Relaxed structures from a DFT study of a Si dangling bond (backed by three Si) near the interface of La-doped HfO2/SiO2 on Si(001)

They can include metastable forms and reference structures, such as a clean host or a free molecule. Learned potentials proposed many of the starting structures, and made any amorphous part.

A periodic cell (H7Hf58La8O256Si244, charge -1), relaxed in HSE06:
573
Lattice="10.8885 10.8885 0 -10.8885 10.8885 0 -0.2157 0.2866 38.3443" pbc="T T T"
Si -3.552 12.393 0.165
Si 7.367 12.389 0.162
Si 0.764 1.035 0.347
Si 6.427 6.605 0.344
Si -7.365 9.499 0.32
Si 3.551 9.473 0.307
Si -4.466 6.604 0.356
Si -1.614 3.952 0.482
Si 4.295 4.357 0.525
Si 1.632 7.019 0.472
Si -0.96 10.039 0.535
Si 10.023 10.127 0.511
Si -1.647 14.856 0.474
Si 4.299 15.245 0.542
Si 1.622 17.927 0.482
Si 0.675 11.842 0.639
Si -5.594 8.327 1.535
Si 5.316 8.329 1.536
Si -5.373 13.511 1.512
Si 5.54 13.516 1.509
Si -2.869 5.497 1.711
Si -0.019 8.213 1.678
Si -8.48 10.973 1.737
Si -2.872 16.401 1.717
Si -0.022 19.138 1.664
Si -0.084 2.711 1.76
Si 2.502 10.931 1.789
Si -2.662 10.98 1.816
Si 8.273 10.98 1.799
Si -0.142 13.671 1.835
Si 2.759 5.52 1.862
Si 2.76 16.422 1.861
Si 6.737 9.612 2.95
Si -6.889 12.281 2.911
Si 4.04 12.311 2.94
Si -1.456 6.873 2.996
Si -4.179 9.59 2.966
Si -4.165 14.943 3.037
Si 6.732 14.942 3.047
Si -1.439 17.781 2.984
Si 1.29 4.121 3.054
Si -6.815 6.98 3.118
Si 4.073 6.98 3.105
Si 1.31 15.038 3.086
Si -1.428 1.503 3.222
Si 1.256 9.536 3.176
Si 1.275 20.43 3.163
Si -1.459 12.373 3.255
Si -5.548 10.949 4.339
Si 5.364 10.947 4.348
Si 2.69 2.764 4.364
Si -5.49 5.496 4.386
Si -0.086 5.51 4.374
Si 5.397 5.5 4.384
Si -2.812 8.234 4.359
Si 8.083 8.24 4.351
Si 2.694 13.654 4.382
Si -0.093 16.416 4.388
Si 2.663 8.228 4.499
Si -0.077 10.944 4.5
Si 10.818 10.947 4.472
Si -2.85 13.707 4.531
Si 8.054 13.695 4.52
Si 2.654 19.113 4.501
Si 4.005 4.155 5.734
Si 6.766 6.856 5.744
Si 4.011 15.047 5.747
Si 1.33 1.418 5.776
Si -1.431 4.181 5.789
Si 1.269 6.846 5.779
Si -4.126 6.85 5.753
Si -6.862 9.611 5.782
Si -1.472 9.575 5.776
Si 4.033 9.618 5.782
Si 9.427 9.586 5.762
Si -4.222 12.291 5.783
Si 1.331 12.309 5.79
Si 6.681 12.297 5.788
Si -1.43 15.073 5.795
Si 1.273 17.736 5.793
Si -0.063 2.793 7.111
Si 2.642 5.487 7.117
Si -5.503 8.221 7.107
Si -0.084 8.232 7.127
Si 5.388 8.221 7.106
Si -2.824 10.938 7.121
Si 8.073 10.936 7.119
Si -5.552 13.688 7.13
Si -0.068 13.683 7.119
Si 5.341 13.683 7.134
Si 2.639 16.372 7.126
Si -0.086 19.127 7.124
Si -2.775 5.527 7.157
Si -8.215 10.955 7.155
Si 2.676 10.952 7.162
Si -2.779 16.421 7.158
Si 1.287 4.141 8.482
Si -1.423 6.891 8.508
Si 4.012 6.86 8.46
Si -4.16 9.582 8.485
Si 1.291 9.582 8.495
Si 6.732 9.584 8.482
Si -6.888 12.333 8.512
Si -1.449 12.308 8.46
Si 4.001 12.333 8.517
Si 9.444 12.31 8.457
Si -4.161 15.035 8.481
Si 1.287 15.026 8.491
Si 6.73 15.033 8.482
Si 4.012 17.748 8.463
Si -1.422 17.784 8.506
Si 1.291 20.474 8.492
Si -0.06 0.096 9.829
Si -0.051 5.52 9.835
Si 5.368 5.511 9.84
Si 2.657 8.201 9.847
Si 8.091 8.243 9.85
Si -5.496 10.973 9.835
Si -0.062 10.982 9.831
Si 5.394 10.971 9.835
Si -2.827 13.642 9.839
Si 8.064 13.64 9.838
Si -0.054 16.411 9.835
Si 5.369 16.398 9.841
Si 2.656 19.091 9.846
Si 2.616 2.782 9.86
Si -2.797 8.243 9.851
Si 2.615 13.666 9.865
Si -1.425 4.124 11.119
Si -6.857 9.606 11.148
Si 4.032 9.605 11.149
Si -1.426 15.013 11.119
Si 1.315 6.832 11.241
Si -4.15 6.87 11.2
Si -1.439 9.64 11.164
Si 9.45 9.641 11.162
Si -6.891 15.02 11.18
Si 3.998 15.019 11.18
Si 1.314 17.722 11.24
Si -4.15 17.759 11.2
Si 1.269 1.443 11.252
Si -4.191 12.316 11.272
Si 1.267 12.329 11.255
Si 6.699 12.315 11.271
Si -2.785 5.426 12.476
Si -5.502 8.282 12.525
Si -0.077 8.277 12.482
Si 5.387 8.281 12.526
Si 2.703 10.948 12.534
Si -8.185 10.951 12.532
Si -2.786 16.315 12.477
Si -0.078 19.166 12.481
Si -0.124 2.844 12.582
Si 2.675 5.416 12.609
Si -2.759 10.973 12.591
Si 8.131 10.973 12.591
Si -5.631 13.671 12.624
Si -0.125 13.732 12.583
Si 5.258 13.67 12.623
Si 2.675 16.305 12.608
Si -1.404 6.82 13.742
Si -1.404 17.709 13.741
Si -6.839 6.878 13.839
Si 4.049 6.877 13.841
Si -9.592 9.634 13.835
Si 1.296 9.632 13.837
Si -4.123 9.609 13.931
Si 6.766 9.609 13.931
Si -4.194 15.036 13.883
Si 6.695 15.035 13.882
Si -1.467 1.507 13.981
Si 1.3 4.053 14.043
Si -1.468 12.396 13.982
Si 1.3 14.942 14.042
Si -6.988 12.303 14.076
Si 3.901 12.303 14.076
Si 0.235 5.842 15.114
Si -2.957 7.909 15.076
Si 2.479 8.05 15.099
Si -10.577 11.353 15.071
Si 0.311 11.352 15.071
Si 0.234 16.731 15.113
Si -2.958 18.797 15.076
Si 2.479 18.94 15.097
Si -5.259 5.785 15.174
Si -5.259 16.673 15.176
Si -5.272 11.184 15.267
Si 5.616 11.184 15.267
Si -3.126 13.506 15.308
Si 7.763 13.506 15.307
Si -8.904 13.056 15.402
Si 1.984 13.056 15.402
O 1.353 6.956 15.546
O 1.353 17.845 15.544
O -4.1 6.872 15.633
O -4.1 17.761 15.634
O -4.197 12.333 15.744
O 6.692 12.333 15.743
O -2.031 8.368 16.347
O -2.032 19.257 16.347
H -0.094 10.857 16.402
H -5.862 16.106 16.409
H 5.026 16.106 16.407
H -0.094 21.745 16.402
O -7.717 8.589 16.475
O 3.172 8.589 16.477
O -0.396 5.422 16.553
O -5.84 10.468 16.624
O 5.049 10.468 16.624
O -0.396 16.311 16.552
O -2.682 3.418 16.665
O -2.683 14.308 16.665
O 2.029 2.344 17.073
O 2.029 13.232 17.072
Si -7.092 9.774 17.359
Si 3.798 9.774 17.36
O -8.232 10.835 17.688
O 2.657 10.836 17.689
Si -1.976 8.306 17.942
Si -1.976 19.195 17.942
Si -0.365 5.625 18.133
Si -0.365 16.514 18.132
Si -2.754 3.967 18.181
Si -2.754 14.856 18.181
Si -8.973 12.137 18.299
Si 1.916 12.138 18.299
O -3.648 5.31 18.356
O -1.438 9.729 18.43
O 9.45 9.729 18.43
O -3.647 16.199 18.357
O -1 7.099 18.537
O -3.445 7.973 18.511
O 7.443 7.974 18.512
O -1 17.988 18.537
O 0.372 0.807 18.601
O 0.372 11.695 18.601
O -1.272 4.408 18.689
O -1.272 15.297 18.688
O 1.11 5.596 18.786
O -6.569 9.157 18.764
O 4.321 9.157 18.765
O 1.109 16.485 18.785
O -5.687 6.705 19.085
O 5.202 6.706 19.087
O -3.386 13.693 19.081
O 7.502 13.693 19.081
Si -4.069 6.631 19.195
Si -4.069 17.52 19.197
Si -0.574 10.671 19.425
Si 10.314 10.671 19.425
Si -6.607 7.855 19.747
Si 4.282 7.856 19.747
O -8.321 12.575 19.708
O 2.567 12.576 19.708
O -5.185 11.894 19.891
O 5.704 11.893 19.892
O 2.812 7.218 20.012
O 2.812 18.105 20.012
O 3.212 4.661 20.134
Si 2.054 5.78 20.084
O 3.211 15.548 20.131
Si 2.053 16.668 20.084
O 0.328 9.569 20.248
O 0.328 20.457 20.247
Si -4.33 13.186 20.281
Si 6.559 13.185 20.281
O -1.525 11.456 20.428
O 9.364 11.456 20.429
O -3.6 6.667 20.74
O -5.288 14.478 20.677
O 5.6 14.477 20.677
O -3.599 17.556 20.741
O -8.008 9.878 20.867
O 2.881 9.88 20.866
O -5.775 8.475 21.016
O 5.113 8.475 21.017
Hf -6.136 10.604 21.061
Hf 4.753 10.604 21.063
O 0.589 3.109 21.266
O 0.588 13.996 21.268
Si -6.62 15.188 21.307
Si 4.268 15.188 21.305
O 1.064 5.675 21.392
O 1.064 16.562 21.391
La -0.945 7.423 21.498
Si -9.472 9.78 21.475
Si 1.417 9.781 21.475
La -0.946 18.31 21.499
O -1.385 5.021 21.593
O -3.43 13.004 21.619
O 7.459 13.004 21.619
O -1.386 15.909 21.595
O -2.405 9.181 21.665
O 8.484 9.181 21.667
Hf -8.763 12.844 21.659
Hf 2.126 12.844 21.659
Si 0.058 4.428 21.98
Si 0.057 15.316 21.981
O 4.905 5.573 22.067
Hf -2.522 11.18 22.109
Hf 8.367 11.181 22.111
O 4.904 16.462 22.064
O -9.808 11.191 22.22
O 1.08 11.191 22.221
Hf -4.102 8.311 22.332
Hf 6.787 8.311 22.333
O -4.554 10.41 22.325
O 6.336 10.41 22.327
O -6.968 11.808 22.346
O 3.92 11.808 22.348
La -3.563 4.636 22.442
O 1.091 8.549 22.42
O -7.419 14.291 22.373
O 3.469 14.292 22.372
La -3.563 15.523 22.445
O 1.088 19.437 22.42
O -3.069 6.81 23.157
O -3.07 17.698 23.159
O -1.266 11.466 23.549
O 9.624 11.466 23.55
O 0.035 4.175 23.564
O 0.035 15.063 23.564
O 2.648 6.814 23.698
O 2.647 17.703 23.695
O -0.674 7.459 23.765
O -5.596 8.128 23.829
O 5.292 8.129 23.83
O -0.674 18.344 23.766
Hf 4.487 6.364 23.922
O -8.928 12.867 23.916
O 1.96 12.868 23.917
Hf 4.486 17.253 23.919
O -5.094 13.371 24.107
O 5.792 13.367 24.108
Hf -6.895 12.619 24.232
Hf 3.992 12.617 24.235
O -3.335 9.115 24.344
O 7.553 9.113 24.346
O -4.723 5.099 24.419
Hf 1.16 7.879 24.439
O -4.721 15.989 24.423
Hf 1.16 18.767 24.439
Hf 0.466 0.81 24.528
Hf 0.464 11.698 24.526
Hf -2.244 7.487 24.983
O -9.547 9.927 24.954
O 1.34 9.929 24.955
O -6.716 10.785 25.034
O 4.171 10.784 25.038
Hf -2.244 18.374 24.984
Hf -5.018 9.707 25.301
Hf 5.87 9.705 25.303
Hf -0.167 4.309 25.527
O 0.79 6.062 25.452
Hf -0.166 15.196 25.529
O 0.79 16.948 25.453
O -1.888 5.492 25.582
O -1.888 16.38 25.584
O -0.491 2.162 25.738
O -0.49 13.049 25.739
Hf -4.873 14.524 25.766
Hf 6.015 14.523 25.764
O 4.178 5.893 25.865
O 4.177 16.781 25.862
O -6.667 13.567 26.188
O 4.221 13.566 26.191
O 2.232 7.952 26.296
O -1.068 8.485 26.265
O 2.233 18.84 26.295
O -1.068 19.373 26.265
O -3.161 13.858 26.412
O 7.727 13.856 26.409
O -6.083 8.655 26.595
O 4.806 8.653 26.597
Hf -8.116 9.884 26.581
Hf 2.772 9.885 26.583
O -4.219 10.877 26.677
O 6.669 10.874 26.68
O -8.955 11.771 26.722
O 1.935 11.77 26.726
O 1.521 4.033 26.801
Hf 2.315 5.962 26.788
O -3.471 7.39 26.817
O 1.521 14.92 26.804
Hf 2.316 16.849 26.789
O -3.47 18.278 26.82
O -4.569 5.029 27.323
O -4.568 15.918 27.327
Hf -1.708 1.983 27.449
Hf -5.493 6.846 27.365
Hf 5.395 6.846 27.369
O -1.005 4.098 27.539
Hf -2.589 5.449 27.544
Hf -1.707 12.871 27.451
O -1.003 14.985 27.541
Hf -2.587 16.336 27.546
O -1.198 10.915 27.769
O 9.688 10.915 27.765
Hf -7.667 12.856 27.846
Hf 3.222 12.855 27.849
Hf -1.877 8.793 28.029
O -6.808 10.877 27.97
O 4.08 10.874 27.975
Hf -1.879 19.68 28.028
O 3.79 5.964 28.302
O 3.792 16.847 28.299
O 1.086 6.149 28.413
O -9.156 9.566 28.439
O 1.732 9.566 28.443
O 1.09 17.036 28.417
Hf -4.729 11.221 28.56
Hf 6.162 11.22 28.564
O -1.662 6.809 28.696
O -1.659 17.697 28.697
O -0.125 2.144 28.801
Hf 0.69 4.064 28.801
O -0.126 13.032 28.808
Hf 0.691 14.952 28.804
O -3.272 12.671 28.952
O 7.616 12.672 28.951
O 2.523 3.378 29.147
O -3.471 9.597 29.057
O 7.419 9.597 29.063
O -5.843 12.997 29.076
O 5.045 12.995 29.079
Hf -10.531 11.062 29.181
Hf 0.357 11.062 29.188
O 2.523 14.264 29.151
O -5.109 7.214 29.312
O 5.778 7.216 29.317
O -2.868 4.65 29.432
O -2.864 15.538 29.434
O -0.53 9.161 29.509
O -0.529 20.049 29.505
O -8.609 11.81 29.59
O 2.279 11.809 29.595
Hf 1.156 7.737 29.727
Hf 1.155 18.63 29.724
O -7.675 8.009 29.845
O 3.213 8.012 29.852
Hf -7.638 10.035 29.997
Hf 3.254 10.035 29.995
Hf -4.186 14.179 30.149
O -5.627 10.197 30.169
O 5.263 10.196 30.172
Hf 6.703 14.178 30.151
Hf 4.13 17.055 30.25
Hf 4.131 6.167 30.253
O -5.785 15.312 30.523
O 5.101 15.31 30.526
O -0.048 4.637 30.651
Hf -4.422 8.611 30.658
Hf 6.468 8.611 30.666
O -0.045 15.522 30.657
O 2.175 5.774 30.848
Hf -1.799 5.89 30.815
Hf -1.795 16.778 30.818
O -2.776 7.614 30.914
O 2.181 16.654 30.854
O -2.775 18.5 30.915
O -0.171 7.142 31.032
O -0.167 18.031 31.033
O -0.098 0.539 31.171
O 1.5 9.256 31.213
O -0.095 11.425 31.183
La -7.309 13.244 31.166
La 3.582 13.243 31.168
O 1.505 20.149 31.205
O -4.79 12.901 31.664
O 6.099 12.897 31.665
O 1.181 2.902 31.752
O -3.028 4.268 31.841
Si 1.336 4.676 31.808
O -5.774 7.417 31.765
O 5.115 7.416 31.771
O 1.181 13.786 31.763
O -3.025 15.155 31.843
Si 1.338 15.56 31.814
O -7.539 10.905 31.874
O 3.348 10.901 31.876
La -1.116 8.943 32.018
La -1.113 19.838 32.015
Si 0.049 1.792 32.19
Si 0.049 12.678 32.201
O -1.444 2.352 32.302
O -1.444 13.235 32.315
O -3.622 9.578 32.483
O 7.269 9.572 32.491
O 2.943 4.3 32.552
O 2.943 15.181 32.565
O -1.621 6.549 32.939
O -1.617 17.435 32.941
Si -2.408 3.394 33.066
Hf -8.588 9.714 33.092
Hf 2.296 9.708 33.086
Si -2.41 14.282 33.07
O 0.652 5.229 33.152
O 0.654 16.112 33.159
Si -6.255 7.431 33.332
Si 4.634 7.43 33.339
Si 6.031 12.848 33.288
Si -4.864 12.854 33.288
O -7.776 7.945 33.369
O 3.113 7.947 33.374
O -6.076 13.918 33.623
O 4.819 13.914 33.626
O 0.521 1.322 33.684
O 0.518 12.21 33.701
Si 3.961 4.441 33.803
O 4.778 5.857 33.77
O -5.102 11.342 33.808
O 5.792 11.338 33.812
Si 3.975 15.329 33.801
O 4.785 16.746 33.763
Si -0.744 5.609 33.885
O 0.302 9.724 33.883
Si -4.398 9.855 33.891
Si 6.498 9.85 33.903
O -3.515 13.457 33.91
O 7.379 13.454 33.906
Si -0.743 16.496 33.889
O 0.302 20.614 33.862
O -1.574 4.236 34.136
O -5.373 8.557 34.105
O 5.517 8.554 34.113
O -1.577 15.125 34.142
O -7.834 10.674 34.644
O 3.055 10.679 34.639
Si -10.849 11.078 34.775
Si 0.043 11.076 34.79
O 3.234 4.429 35.208
O -3.491 9.885 35.242
O 9.414 11.398 35.238
O 3.263 15.32 35.217
O -0.381 6.189 35.337
O 7.398 9.878 35.257
O -1.465 11.405 35.272
O -0.376 17.072 35.343
Si -8.283 11.295 36.048
Si 2.615 11.294 36.039
O -8.142 12.908 36.035
O -9.898 10.989 36.069
O 0.995 10.997 36.093
O 2.736 12.908 36.061
Si 2.484 3.57 36.345
O 0.95 4.085 36.348
Si -2.642 10.816 36.263
Si 8.264 10.815 36.268
Si 2.507 14.471 36.349
O 0.967 14.972 36.358
Si 0.085 5.418 36.681
Si 0.095 16.308 36.686
O -3.632 11.868 37.044
O 7.266 11.874 37.035
O -7.416 10.62 37.248
O 3.466 10.63 37.257
H 6.845 7.412 37.45
O -1.842 9.966 37.392
O 9.072 9.985 37.396
O -1.208 4.997 37.527
O 0.937 6.506 37.495
H -4.049 7.414 37.462
O -1.198 15.861 37.524
O 0.937 17.39 37.509
O 3.178 3.947 37.729
H 0.802 12.678 37.663
O 3.177 14.822 37.749
O -2.873 3.132 38.218
O 5.101 5.756 38.222
O -2.873 14.007 38.218
O 5.097 16.643 38.227
O 2.411 8.473 38.251
O 2.414 19.362 38.253
